Relaxed surfaces of Nb2Cr2C3 (R-3m)

Miller indices refer to the conventional cell with roughly a = 3.1 Å, c = 28.1 Å. A slab's termination, or an adsorbate's site, needn't be the most stable one. Unless it was free, the lattice is the bulk crystal's, which may come from another functional.

A (01-15) slab (15 C, 10 Cr and 10 Nb atoms), relaxed in r2SCAN:
35
Lattice="3.0883 0 0 1.5442 10.4436 0 0 0 26.2071" pbc="T T F"
Cr 3.088 3.293 7.708
C 1.544 2.014 7.798
Nb 3.088 0.419 8.115
C 3.088 9.304 8.159
Nb 1.544 7.788 8.592
C 3.088 6.105 8.667
Cr 1.544 5.007 9.186
Cr 1.544 2.145 9.87
C 3.088 0.91 10.187
Nb 3.088 9.745 10.446
C 1.544 8.171 10.642
Nb 3.088 6.587 10.971
C 1.544 4.961 11.164
Cr 3.088 3.773 11.57
Cr 3.088 0.985 12.199
C 3.088 10.259 12.645
Nb 1.544 8.594 12.83
C 3.088 7.019 13.104
Nb 1.544 5.444 13.379
C 3.088 3.78 13.563
Cr 1.544 2.61 14.01
Cr 3.088 10.266 14.639
C 1.544 9.077 15.044
Nb 3.088 7.451 15.238
C 1.544 5.868 15.566
Nb 3.088 4.294 15.763
C 1.544 2.685 16.021
Cr 3.088 1.45 16.339
Cr 1.544 9.032 17.022
C 3.088 7.934 17.541
Nb 1.544 6.251 17.617
C 3.088 4.735 18.05
Nb 1.544 3.176 18.094
C 3.088 1.581 18.411
Cr 1.544 0.302 18.501

A (0001) slab (6 C, 4 Cr and 4 Nb atoms), relaxed in r2SCAN:
14
Lattice="3.0883 0 0 -1.5442 2.6746 0 0 0 31.4526" pbc="T T F"
Cr 0 0 7.402
C 1.544 0.892 8.26
Nb 0 1.783 9.672
C 0 0 11.008
Nb 1.544 0.892 12.34
C 0 1.783 13.726
Cr 0 0 14.622
Cr 0 1.783 16.831
C 0 0 17.727
Nb 1.544 0.892 19.113
C 0 1.783 20.444
Nb 0 0 21.78
C 1.544 0.892 23.192
Cr 0 1.783 24.051

A (01-18) slab (15 C, 10 Cr and 10 Nb atoms), relaxed in r2SCAN:
35
Lattice="3.0883 0 0 0 11.835 0 0 0 23.7489" pbc="T T F"
C 0 5.405 7.393
C 0 8.614 7.479
Cr 1.544 4.146 7.618
Nb 1.544 7.042 7.602
Cr 1.544 1.235 7.74
Nb 1.544 10.158 7.738
C 0 11.781 7.708
C 1.544 3.741 9.567
Cr 0 2.501 9.748
Nb 0 5.367 9.687
C 1.544 7.002 9.68
Nb 0 8.604 9.802
Cr 0 11.52 9.78
C 1.544 10.24 9.861
C 0 2.111 11.694
Nb 1.544 3.79 11.841
Cr 1.544 9.897 11.839
Cr 1.544 0.877 11.909
C 0 5.387 11.874
Nb 1.544 6.984 11.906
C 0 8.663 12.053
C 1.544 0.535 13.886
Nb 0 2.171 13.946
Cr 0 8.273 13.999
Cr 0 11.09 13.968
C 1.544 3.773 14.067
Nb 0 5.407 14.061
C 1.544 7.034 14.181
Nb 1.544 0.617 16.01
Cr 1.544 9.539 16.007
C 0 10.828 16.039
Nb 1.544 3.732 16.146
Cr 1.544 6.629 16.13
C 0 2.161 16.269
C 0 5.37 16.354

A (0 1 -1 11) slab (18 C, 12 Cr and 12 Nb atoms), relaxed in r2SCAN:
42
Lattice="3.0883 0 0 1.5442 13.6151 0 0 0 25.5522" pbc="T T F"
Cr 1.544 3.536 7.404
C 3.088 4.771 7.392
Nb 1.544 6.336 7.893
C 3.088 7.893 8.012
Nb 1.544 9.36 8.516
C 3.088 10.967 8.745
Cr 1.544 12.232 8.967
C 1.544 2.677 9.216
Cr 3.088 1.406 9.29
Nb 3.088 4.289 9.664
C 1.544 5.922 9.923
Nb 3.088 7.486 10.313
C 1.544 9.093 10.624
Cr 3.088 10.378 10.747
C 3.088 0.79 11.188
Cr 3.088 13.136 11.166
Nb 1.544 2.408 11.514
C 3.088 3.978 11.841
Nb 1.544 5.538 12.123
C 3.088 7.175 12.517
Cr 1.544 8.44 12.523
Cr 1.544 11.214 13.028
C 3.088 12.479 13.034
Nb 3.088 0.501 13.428
C 1.544 2.061 13.71
Nb 3.088 3.63 14.037
C 1.544 5.249 14.363
Cr 3.088 6.517 14.385
Cr 3.088 9.276 14.804
C 1.544 10.561 14.927
Nb 3.088 12.168 15.238
C 3.088 0.117 15.628
Nb 1.544 1.75 15.887
C 3.088 3.362 16.335
Cr 1.544 4.633 16.261
Cr 1.544 7.422 16.584
C 3.088 8.687 16.806
Nb 1.544 10.294 17.035
C 3.088 11.761 17.539
Nb 1.544 13.318 17.658
Cr 3.088 2.503 18.147
C 1.544 1.269 18.159
